Relaxed structures: Ir3Zn4

In Ir3Zn4, every Ir atom was replaced by Co or Pt. Each began in the structure of Ir3Zn4, and the atoms and the lattice relaxed within its symmetry.

Ir3Zn4 (R-3m), relaxed in r2SCAN (our DFT code):
{"group": "R-3m", "cell": {"a": 4.237, "c": 19.988}, "sites": [["Ir", "3a", 0, 0, 0], ["Ir", "6c", 0, 0, 0.255], ["Zn", "6c", 0, 0, 0.1304], ["Zn", "6c", 0, 0, 0.3861]]}

Ir3Zn4 (R-3m), relaxed in OFR2 (VASP):
{"group": "R-3m", "cell": {"a": 4.228, "c": 19.941}, "sites": [["Ir", "3a", 0, 0, 0], ["Ir", "6c", 0, 0, 0.2552], ["Zn", "6c", 0, 0, 0.1306], ["Zn", "6c", 0, 0, 0.3864]]}

Ir3Zn4 (R-3m), relaxed in r2SCAN+rVV10 (our DFT code):
{"group": "R-3m", "cell": {"a": 4.223, "c": 19.9}, "sites": [["Ir", "3a", 0, 0, 0], ["Ir", "6c", 0, 0, 0.2552], ["Zn", "6c", 0, 0, 0.1305], ["Zn", "6c", 0, 0, 0.3865]]}

Ir3Zn4 (R-3m), relaxed in HISS (our DFT code):
{"group": "R-3m", "cell": {"a": 4.236, "c": 19.97}, "sites": [["Ir", "3a", 0, 0, 0], ["Ir", "6c", 0, 0, 0.255], ["Zn", "6c", 0, 0, 0.1299], ["Zn", "6c", 0, 0, 0.3855]]}

Co3Zn4 (R-3m), spin-polarized, relaxed in PBEsol (our DFT code) (doubtful: the cells may differ in a second way, such as a distortion that only some of them made, so their differences needn't come from the stated change):
{"group": "R-3m", "cell": {"a": 4.048, "c": 17.695}, "sites": [["Co", "3a", 0, 0, 0], ["Co", "6c", 0, 0, 0.2847], ["Zn", "6c", 0, 0, 0.1392], ["Zn", "6c", 0, 0, 0.4194]]}

Co3Zn4 (R-3m), spin-polarized, relaxed in r2SCAN+rVV10 (our DFT code) (doubtful: the cells may differ in a second way, such as a distortion that only some of them made, so their differences needn't come from the stated change):
{"group": "R-3m", "cell": {"a": 4.083, "c": 17.838}, "sites": [["Co", "3a", 0, 0, 0], ["Co", "6c", 0, 0, 0.2859], ["Zn", "6c", 0, 0, 0.1407], ["Zn", "6c", 0, 0, 0.4216]]}

Co3Zn4 (R-3m), spin-polarized, relaxed in HISS (our DFT code) (doubtful: the cells may differ in a second way, such as a distortion that only some of them made, so their differences needn't come from the stated change):
{"group": "R-3m", "cell": {"a": 4.25, "c": 18.26}, "sites": [["Co", "3a", 0, 0, 0], ["Co", "6c", 0, 0, 0.2812], ["Zn", "6c", 0, 0, 0.1397], ["Zn", "6c", 0, 0, 0.4203]]}

Pt3Zn4 (R-3m), relaxed in PBEsol (our DFT code):
{"group": "R-3m", "cell": {"a": 4.264, "c": 20.171}, "sites": [["Pt", "3a", 0, 0, 0], ["Pt", "6c", 0, 0, 0.2546], ["Zn", "6c", 0, 0, 0.1303], ["Zn", "6c", 0, 0, 0.3867]]}

Pt3Zn4 (R-3m), relaxed in OFR2 (VASP):
{"group": "R-3m", "cell": {"a": 4.264, "c": 20.224}, "sites": [["Pt", "3a", 0, 0, 0], ["Pt", "6c", 0, 0, 0.254], ["Zn", "6c", 0, 0, 0.1301], ["Zn", "6c", 0, 0, 0.3865]]}

Pt3Zn4 (R-3m), relaxed in r2SCAN+rVV10 (our DFT code):
{"group": "R-3m", "cell": {"a": 4.264, "c": 20.194}, "sites": [["Pt", "3a", 0, 0, 0], ["Pt", "6c", 0, 0, 0.254], ["Zn", "6c", 0, 0, 0.1301], ["Zn", "6c", 0, 0, 0.3867]]}

Pt3Zn4 (R-3m), relaxed in HSE06 (our DFT code):
{"group": "R-3m", "cell": {"a": 4.303, "c": 20.397}, "sites": [["Pt", "3a", 0, 0, 0], ["Pt", "6c", 0, 0, 0.2548], ["Zn", "6c", 0, 0, 0.1303], ["Zn", "6c", 0, 0, 0.3862]]}

Pt3Zn4 (R-3m), relaxed in HISS (our DFT code):
{"group": "R-3m", "cell": {"a": 4.29, "c": 20.311}, "sites": [["Pt", "3a", 0, 0, 0], ["Pt", "6c", 0, 0, 0.2551], ["Zn", "6c", 0, 0, 0.1302], ["Zn", "6c", 0, 0, 0.3865]]}

Co3Zn4 (R-3m), held on the lattice of Ir3Zn4, spin-polarized, relaxed in r2SCAN (our DFT code):
{"group": "R-3m", "cell": {"a": 4.237, "c": 19.989}, "sites": [["Co", "3a", 0, 0, 0], ["Co", "6c", 0, 0, 0.2566], ["Zn", "6c", 0, 0, 0.1285], ["Zn", "6c", 0, 0, 0.383]]}

Co3Zn4 (R-3m), held on the lattice of Ir3Zn4, spin-polarized, relaxed in PBEsol (our DFT code):
{"group": "R-3m", "cell": {"a": 4.226, "c": 19.863}, "sites": [["Co", "3a", 0, 0, 0], ["Co", "6c", 0, 0, 0.2596], ["Zn", "6c", 0, 0, 0.1298], ["Zn", "6c", 0, 0, 0.3845]]}

Co3Zn4 (R-3m), held on the lattice of Ir3Zn4, spin-polarized, relaxed in r2SCAN+rVV10 (our DFT code):
{"group": "R-3m", "cell": {"a": 4.223, "c": 19.901}, "sites": [["Co", "3a", 0, 0, 0], ["Co", "6c", 0, 0, 0.2572], ["Zn", "6c", 0, 0, 0.1288], ["Zn", "6c", 0, 0, 0.3837]]}

Co3Zn4 (R-3m), held on the lattice of Ir3Zn4, spin-polarized, relaxed in HISS (our DFT code):
{"group": "R-3m", "cell": {"a": 4.236, "c": 19.97}, "sites": [["Co", "3a", 0, 0, 0], ["Co", "6c", 0, 0, 0.2559], ["Zn", "6c", 0, 0, 0.1291], ["Zn", "6c", 0, 0, 0.386]]}
